Relaxed structures from a DFT study of P substituting for Ti at the coincidence interface of C54 TiSi2(001) with Ti-terminated TiN(111)

They can include metastable forms and reference structures, such as a clean host or a free molecule. Learned potentials proposed many of the starting structures, and made any amorphous part.

A slab (N57Si84Ti118, net moment 9.8 μB), relaxed in r2SCAN with the first 59 atoms held:
259
Lattice="11.873 4.1324 0 2.3153 12.3972 0 0 0 33.44" pbc="T T F"
N 5.993 2.881 12.629
N 10.833 10.036 12.637
N 9.554 12.662 12.638
N 11.152 15.067 12.637
N 1.489 0.721 12.671
N 3.136 3.07 12.661
N 10.489 5.062 12.72
N 7.623 5.269 12.656
N 4.684 5.479 12.679
N 1.853 5.725 12.714
N 12.097 7.457 12.729
N 9.222 7.666 12.7
N 6.315 7.886 12.724
N 3.45 8.088 12.681
N 7.937 10.29 12.687
N 5.061 10.464 12.736
N 2.166 10.709 12.698
N 12.441 12.46 12.67
N 6.671 12.865 12.661
Ti 6.109 4.567 13.722
Ti 10.93 11.698 13.731
Ti 4.564 2.109 13.843
Ti 7.717 6.919 13.849
Ti 9.324 9.356 13.83
Ti 5.141 12.143 13.834
Ti 1.655 2.391 13.873
Ti 8.968 4.285 13.901
Ti 3.227 4.673 13.916
Ti 4.81 7.104 13.888
Ti 1.941 7.447 13.91
Ti 12.232 9.164 13.885
Ti 3.497 9.743 13.884
Ti 8.077 11.992 13.892
Ti 2.341 12.381 13.874
Ti 12.467 14.15 13.855
Ti 9.672 14.332 13.866
Ti 10.572 6.721 13.986
Ti 6.492 9.552 13.988
Si 6.182 6.657 16.047
Si 10.833 9.557 16.049
Si 13.532 13.508 16.039
Si 8.488 13.602 16.032
Si 1.203 1.204 16.094
Si 3.486 2.709 16.054
Si 8.522 5.519 16.061
Si 8.543 10.79 16.062
Si 3.856 11.013 16.078
Si 10.798 15.091 16.07
Ti 6.071 3.892 16.218
Si 3.765 5.577 16.19
Si 1.316 6.602 16.196
Ti 10.915 12.4 16.217
Ti 1.279 3.96 16.28
Ti 10.782 3.991 16.3
Ti 3.899 8.213 16.301
Ti 8.494 8.15 16.286
Ti 6.212 12.269 16.264
Si 6.184 9.599 16.443
Si 10.831 6.714 16.457
Ti 4.488 2.155 6.504
Ti 1.608 2.373 6.511
Ti 8.99 4.333 6.507
Ti 6.106 4.551 6.503
Ti 3.222 4.767 6.507
Ti 10.603 6.722 6.513
Ti 7.722 6.941 6.51
Ti 4.84 7.161 6.512
Ti 1.958 7.377 6.51
Ti 12.215 9.114 6.511
Ti 9.335 9.328 6.511
Ti 6.455 9.548 6.514
Ti 3.575 9.77 6.515
Ti 10.95 11.723 6.502
Ti 8.069 11.939 6.505
Ti 5.189 12.158 6.512
Ti 2.312 12.38 6.511
Ti 12.569 14.12 6.505
Ti 9.687 14.336 6.499
N 2.988 1.429 7.669
N 7.487 3.607 7.662
N 4.602 3.824 7.663
N 1.723 4.041 7.671
N 11.983 5.781 7.675
N 9.105 5.998 7.674
N 6.219 6.217 7.67
N 3.337 6.436 7.67
N 10.717 8.386 7.674
N 7.835 8.604 7.674
N 4.955 8.823 7.676
N 2.077 9.044 7.672
N 12.332 10.782 7.669
N 9.449 10.995 7.667
N 6.569 11.213 7.671
N 3.691 11.435 7.677
N 11.066 13.393 7.661
N 8.183 13.608 7.662
N 12.685 15.787 7.67
Ti 1.488 0.704 8.904
Ti 5.984 2.88 8.884
Ti 3.102 3.097 8.897
Ti 10.485 5.057 8.91
Ti 7.602 5.276 8.893
Ti 4.717 5.49 8.892
Ti 1.841 5.707 8.904
Ti 12.099 7.447 8.909
Ti 9.216 7.665 8.908
Ti 6.334 7.882 8.91
Ti 3.455 8.1 8.91
Ti 10.832 10.054 8.895
Ti 7.947 10.27 8.903
Ti 5.069 10.488 8.909
Ti 2.19 10.711 8.903
Ti 12.447 12.45 8.89
Ti 9.565 12.665 8.885
Ti 6.682 12.879 8.895
Ti 11.183 15.062 8.893
N 4.486 2.15 10.164
N 1.604 2.374 10.188
N 8.989 4.336 10.173
N 6.1 4.553 10.16
N 3.214 4.766 10.177
N 10.604 6.72 10.19
N 7.723 6.94 10.186
N 4.831 7.161 10.185
N 1.955 7.378 10.178
N 12.216 9.111 10.184
N 9.33 9.321 10.183
N 6.448 9.542 10.194
N 3.571 9.765 10.191
N 10.947 11.72 10.165
N 8.058 11.936 10.171
N 5.184 12.152 10.183
N 12.565 14.125 10.173
N 9.678 14.332 10.156
N 14.18 16.515 10.19
Ti 7.493 3.609 11.425
Ti 4.593 3.827 11.432
Ti 6.208 6.224 11.443
Ti 12.336 10.777 11.443
Ti 9.438 10.984 11.431
Ti 11.062 13.397 11.428
Ti 8.186 13.605 11.437
Ti 2.983 1.427 11.451
Ti 1.724 4.044 11.482
Ti 11.985 5.787 11.489
Ti 9.107 5.997 11.475
Ti 3.337 6.426 11.472
Ti 10.723 8.378 11.472
Ti 7.82 8.6 11.484
Ti 4.952 8.829 11.498
Ti 2.057 9.044 11.457
Ti 6.563 11.204 11.478
Ti 3.681 11.436 11.461
Ti 12.684 15.79 11.473
Ti 4.929 1.939 18.225
Ti 12.069 14.341 18.242
Si 7.367 3.336 18.29
Si 2.594 3.359 18.337
Si 4.876 4.688 18.3
Ti 7.316 6.075 18.314
Si 2.539 8.797 18.342
Ti 9.694 10.207 18.319
Si 2.577 11.59 18.33
Si 12.122 11.601 18.315
Si 9.619 12.943 18.293
Si 4.856 12.965 18.3
Si 9.644 4.72 18.389
Ti 2.564 6.077 18.39
Ti 12.092 6.059 18.431
Si 5 7.461 18.395
Si 9.691 7.473 18.434
Si 7.318 8.813 18.419
Si 12.013 8.82 18.404
Ti 4.9 10.232 18.403
Si 7.357 11.555 18.356
Si 4.992 3.318 20.413
Si 7.247 12.961 20.427
Ti 9.667 14.334 20.447
Si 0.157 0.523 20.522
Ti 2.563 1.949 20.474
Si 2.525 4.685 20.497
Si 7.287 4.662 20.453
Ti 4.935 6.055 20.476
Ti 9.693 6.068 20.535
Si 7.345 7.446 20.501
Si 2.593 7.472 20.502
Si 12.094 7.483 20.526
Si 4.909 8.811 20.495
Si 9.662 8.836 20.526
Ti 2.548 10.204 20.489
Ti 7.319 10.217 20.511
Ti 12.064 10.235 20.511
Si 4.95 11.633 20.491
Si 9.738 11.621 20.468
Si 12.001 12.963 20.454
Si 12.072 15.716 20.463
Si 6.119 2.613 22.544
Ti 3.78 4.008 22.58
Ti 8.513 4.003 22.596
Si 1.4 5.39 22.65
Si 6.178 5.402 22.558
Si 3.725 6.748 22.605
Si 8.485 6.779 22.638
Ti 6.128 8.143 22.61
Si 3.763 9.514 22.614
Si 8.532 9.545 22.645
Si 6.061 10.883 22.581
Ti 3.728 12.275 22.624
Ti 8.465 12.271 22.581
Ti 13.232 12.296 22.611
Si 6.126 13.667 22.558
Si 10.888 13.653 22.634
Si 13.175 15.024 22.624
Si 1.363 2.628 22.653
Si 10.94 5.398 22.652
Ti 10.886 8.143 22.654
Si 10.841 10.91 22.656
Si 3.723 2.617 24.704
Ti 6.134 4.001 24.669
Si 3.82 5.356 24.718
Si 8.507 5.403 24.718
Si 6.122 6.735 24.71
Si 1.485 6.795 24.695
Si 6.131 9.544 24.725
Si 10.757 9.527 24.737
Si 3.706 10.864 24.733
Ti 6.101 12.282 24.682
Si 8.509 13.684 24.688
Si 1.435 1.246 24.769
Ti 1.371 4.021 24.834
Ti 10.895 4.011 24.815
Si 10.868 6.757 24.827
Ti 3.739 8.14 24.776
Ti 8.507 8.149 24.816
Si 8.424 10.934 24.768
Si 13.25 13.677 24.798
Si 10.776 15.027 24.761
Ti 10.872 12.271 24.869
Si 12.141 10.129 26.569
Ti 4.919 1.93 26.836
Si 2.697 3.278 26.837
Si 9.534 4.872 26.84
Si 5.101 7.479 26.808
Si 7.16 8.884 26.845
Si 7.264 3.393 26.875
Si 4.973 4.594 26.859
Ti 12.096 5.914 26.902
Ti 2.78 6.132 26.851
Ti 7.298 6.101 26.858
Si 2.361 8.85 26.936
Ti 4.924 10.191 26.875
Ti 9.576 10.223 26.919
Si 2.687 11.463 26.862
Si 7.2 11.623 26.895
Si 4.939 12.893 26.855
Si 9.369 12.981 26.875
Ti 12.007 14.465 26.899
Si 9.931 7.465 26.952
Si 11.365 12.109 27.642
